Relaxed surfaces of GaAlAs2 (P-4m2)

Miller indices refer to the conventional cell with roughly a = 4.1 Å, c = 5.7 Å. A slab's termination, or an adsorbate's site, needn't be the most stable one. Unless it was free, the lattice is the bulk crystal's, which may come from another functional.

A (001) slab (4 Al, 8 As and 4 Ga atoms), relaxed in r2SCAN+rVV10:
16
Lattice="5.6588 0 0 0 5.6588 0 0 0 25.2424" pbc="T T F"
Ga 0 0 8.161
As 1.609 1.609 8.272
As 4.05 4.05 8.272
Al 2.829 0 9.778
Al 0 2.829 9.778
As 4.245 1.413 11.206
As 1.413 4.245 11.206
Ga 0 0 12.621
Ga 2.829 2.829 12.621
As 1.413 1.413 14.036
As 4.245 4.245 14.036
Al 2.829 0 15.465
Al 0 2.829 15.465
As 4.05 1.609 16.97
As 1.609 4.05 16.97
Ga 0 0 17.081

A (001) slab with As4Ga2 beyond the crystal's formula (4 Al, 12 As and 6 Ga atoms, net moment 1.7 μB), relaxed in r2SCAN+rVV10:
22
Lattice="5.6588 0 0 0 5.6588 0 0 0 28.0734" pbc="T T F"
As 4.81 1.98 7.031
As 0.849 3.678 7.031
Ga 0 0 8.337
Ga 2.829 2.829 8.337
As 1.493 1.337 9.796
As 4.166 4.322 9.796
Al 0 2.829 11.111
Al 2.829 0 11.299
As 4.27 1.441 12.62
As 1.389 4.218 12.62
Ga 0 0 14.037
Ga 2.829 2.829 14.037
As 1.389 1.441 15.454
As 4.27 4.218 15.454
Al 2.829 0 16.775
Al 0 2.829 16.962
As 4.166 1.337 18.277
As 1.493 4.322 18.277
Ga 0 0 19.737
Ga 2.829 2.829 19.737
As 0.849 1.98 21.042
As 4.81 3.678 21.042

A (001) slab with As2 beyond the crystal's formula (4 Al, 10 As and 4 Ga atoms), relaxed in r2SCAN+rVV10:
18
Lattice="5.6588 0 0 0 5.6588 0 0 0 28.0734" pbc="T T F"
As 3.423 2.422 8.326
Ga 5.103 0.725 8.865
As 1.621 1.375 9.746
As 4.46 4.219 9.774
Al 0.286 2.858 11.202
Al 2.971 5.579 11.205
As 4.435 1.412 12.541
As 1.601 4.244 12.69
Ga 0.128 0 14.037
Ga 3.078 2.829 14.037
As 1.601 1.415 15.384
As 4.435 4.246 15.532
Al 2.971 0.08 16.868
Al 0.286 2.801 16.871
As 4.46 1.44 18.3
As 1.621 4.284 18.327
Ga 5.103 4.934 19.208
As 3.423 3.236 19.747

A (001) slab with As6Ga2 beyond the crystal's formula (2 Al, 10 As and 4 Ga atoms), relaxed in r2SCAN+rVV10:
16
Lattice="5.6588 0 0 0 5.6588 0 0 0 28.0625" pbc="T T F"
As 4.938 3.447 9.166
As 4.098 1.338 9.708
As 1.394 4.295 9.697
Ga 5.56 0.049 11.184
Ga 2.677 2.842 11.184
As 1.335 1.398 12.639
As 4.138 4.253 12.606
Al 2.77 0 14.031
Al 5.54 2.829 14.031
As 1.335 4.261 15.424
As 4.138 1.405 15.457
Ga 2.677 2.817 16.879
Ga 5.56 5.61 16.879
As 1.394 1.364 18.366
As 4.098 4.321 18.355
As 4.938 2.212 18.896

A (001) slab with As4Ga beyond the crystal's formula (1 Al, 6 As and 2 Ga atoms), relaxed in r2SCAN+rVV10:
9
Lattice="4.0014 0 0 0 4.0014 0 0 0 28.0625" pbc="T T F"
As 1.778 2.223 8.288
As 1.778 0.222 9.758
Ga 3.779 0.222 11.197
As 3.779 2.223 12.613
Al 1.778 2.223 14.031
As 1.778 0.222 15.449
Ga 3.779 0.222 16.865
As 3.779 2.223 18.305
As 1.778 2.223 19.775
